Relaxed structures: Fm-3m PrH2(110) on Pnnm CaBr2(010)

4 cells of PrH2(110) on 3 of CaBr2(010), with [1-10] along [101]; the film is strained by +3.1% and −4.2% in the plane and +0.2% along its normal. The learned potential PET-MAD placed the film on the substrate, for up to three pairs of terminations. DFT then relaxed up to 6 Å on each side of the interface, with the rest of the substrate held and the rest of the film rigid, and the same atoms of each slab alone.

The interface (36 Br, 18 Ca, 48 H and 24 Pr atoms), relaxed in r2SCAN+rVV10:
126
Lattice="4.3331 6.5956 0 -8.6662 6.5956 0 0 0 46.08" pbc="T T F"
Br -4.327 4.556 7.057
Br 0.006 4.556 7.057
Br -4.327 11.151 7.057
Ca -2.162 3.348 8.368
Ca 2.171 3.348 8.368
Ca -2.162 9.943 8.368
Br 0.004 1.597 9.33
Br -4.329 8.193 9.33
Br 0.004 8.193 9.33
Br -6.498 4.977 10.697
Br -2.165 4.977 10.697
Br 2.168 4.977 10.697
Ca -4.332 6.592 11.724
Ca 0.002 6.592 11.724
Ca -4.332 13.187 11.724
Br -6.5 8.081 12.916
Br -2.167 8.081 12.916
Br 2.167 8.081 12.916
Br -4.333 4.783 13.965
Br 0 4.783 13.965
Br -4.333 11.379 13.965
Ca -2.167 3.298 15.164
Ca 2.167 3.298 15.164
Ca -2.167 9.893 15.164
Br 0 1.812 16.364
Br -4.333 8.408 16.364
Br 0 8.408 16.364
Br -6.5 5.11 17.413
Br -2.167 5.11 17.413
Br 2.167 5.11 17.413
Ca 0 0 18.612
Ca -4.333 6.596 18.612
Ca 0 6.596 18.612
Br -6.5 8.081 19.812
Br -2.167 8.081 19.812
Br 2.167 8.081 19.812
Br -4.333 4.783 20.861
Br 0 4.783 20.861
Br -4.333 11.379 20.861
Ca -2.141 9.84 22.028
Ca -2.166 3.197 22.084
Ca 2.143 3.328 22.065
Br -4.363 8.236 22.913
Br 0.054 1.616 23.111
Br -0.025 8.254 23.221
Br -2.132 4.864 24.41
Br 2.169 4.886 24.508
Br -2.275 11.263 24.531
Ca -4.447 6.447 25.037
Ca -4.263 13.12 25.47
Ca -0.049 6.481 25.694
Br -2.494 7.958 26.403
Br 2.27 8.143 26.353
Br -6.371 7.966 26.499
H 0.245 5.486 27.708
H -0.117 0.832 28.916
Pr -0.004 3.199 28.902
H -4.303 4.228 28.877
H 2.117 4.209 28.969
H -6.502 5.601 28.966
Pr -4.351 6.643 28.998
H -4.314 8.987 29.016
Pr -2.135 9.81 29.007
Pr 2.049 6.6 29.055
H -2.122 2.333 29.179
H -2.225 7.487 29.233
H -1.054 4.146 30.738
H 0.999 2.38 30.786
Pr -7.635 6.527 30.84
H -5.457 7.432 30.834
Pr -5.466 9.889 30.846
H -3.238 10.707 30.831
Pr -3.28 3.305 30.864
H -3.337 5.722 30.86
H 3.164 5.701 30.857
H 1.052 7.439 30.908
H -1.144 9.028 30.906
Pr -1.142 6.593 30.989
H -0.007 0.836 32.843
Pr -0.033 3.269 32.832
H -2.244 2.403 32.868
H -4.35 4.146 32.878
H 2.165 4.128 32.867
H -6.597 5.704 32.855
H -0.07 5.676 32.917
Pr -4.396 6.573 32.867
Pr 2.119 6.551 32.878
H -2.186 7.448 32.869
H -4.427 9.002 32.858
Pr -2.22 9.886 32.881
H 0.973 2.407 34.814
Pr -3.302 3.269 34.807
H -1.079 4.13 34.812
H -3.36 5.705 34.814
H 3.139 5.705 34.814
Pr -7.635 6.567 34.807
Pr -1.135 6.566 34.807
H -5.412 7.428 34.812
H 1.087 7.428 34.812
H -1.194 9.003 34.814
Pr -5.468 9.864 34.807
H -3.246 10.726 34.812
H -0.012 0.841 36.834
H -2.265 2.398 36.833
H -4.345 4.138 36.834
H 2.154 4.138 36.834
H -6.598 5.696 36.833
H -0.099 5.696 36.833
H -2.179 7.436 36.834
H -4.432 8.994 36.833
Pr -0.055 3.268 36.856
Pr -4.388 6.566 36.856
Pr 2.112 6.566 36.856
Pr -2.221 9.863 36.856
Pr -3.307 3.268 38.667
Pr -7.64 6.565 38.667
Pr -1.14 6.565 38.667
Pr -5.473 9.863 38.667
H 1.016 2.34 38.902
H -1.132 4.193 38.895
H -3.317 5.637 38.902
H 3.182 5.637 38.902
H -5.465 7.49 38.895
H 1.035 7.49 38.895
H -1.151 8.935 38.902
H -3.299 10.788 38.895

The strained slab of Fm-3m PrH2(110) alone (48 H and 24 Pr atoms), relaxed in r2SCAN+rVV10:
72
Lattice="4.3331 6.5956 0 -8.6662 6.5956 0 0 0 24" pbc="T T F"
H -0.046 0.862 7.07
H -2.221 2.316 7.07
H -4.38 4.159 7.07
H 2.12 4.159 7.07
H -6.554 5.614 7.07
H -0.054 5.614 7.07
H -2.213 7.457 7.07
H -4.388 8.911 7.07
Pr -0.05 3.238 7.271
Pr -4.383 6.535 7.271
Pr 2.116 6.535 7.271
Pr -2.217 9.833 7.271
Pr -3.3 3.237 9.035
Pr -7.633 6.535 9.035
Pr -1.133 6.536 9.035
Pr -5.466 9.833 9.035
H 1.011 2.366 9.059
H -1.111 4.11 9.06
H -3.321 5.663 9.059
H 3.178 5.663 9.059
H -5.444 7.408 9.059
H 1.055 7.408 9.059
H -1.155 8.961 9.059
H -3.278 10.706 9.059
H 0 0.803 11.053
H -2.265 2.376 11.053
Pr -0.049 3.238 11.052
H -4.333 4.101 11.053
H 2.167 4.101 11.053
H -6.598 5.673 11.053
H -0.098 5.673 11.053
Pr -4.382 6.536 11.052
Pr 2.118 6.536 11.052
H -2.166 7.399 11.053
H -4.431 8.971 11.053
Pr -2.216 9.834 11.052
H 0.976 2.377 13.012
Pr -3.298 3.238 13.005
H -1.075 4.1 13.011
H -3.357 5.675 13.012
H 3.143 5.675 13.012
Pr -7.631 6.536 13.005
Pr -1.131 6.536 13.005
H -5.408 7.398 13.011
H 1.091 7.398 13.011
H -1.19 8.972 13.012
Pr -5.464 9.834 13.005
H -3.242 10.696 13.011
H -0.008 0.81 15.032
H -2.261 2.368 15.031
H -4.341 4.108 15.032
H 2.158 4.108 15.032
H -6.594 5.666 15.031
H -0.095 5.666 15.031
H -2.175 7.406 15.032
H -4.428 8.963 15.031
Pr -0.051 3.237 15.054
Pr -4.384 6.535 15.054
Pr 2.116 6.535 15.054
Pr -2.217 9.833 15.054
Pr -3.303 3.237 16.865
Pr -7.636 6.535 16.865
Pr -1.136 6.535 16.865
Pr -5.47 9.833 16.865
H 1.019 2.309 17.1
H -1.128 4.162 17.093
H -3.313 5.607 17.1
H 3.186 5.607 17.1
H -5.461 7.46 17.093
H 1.038 7.46 17.093
H -1.147 8.905 17.1
H -3.295 10.758 17.093
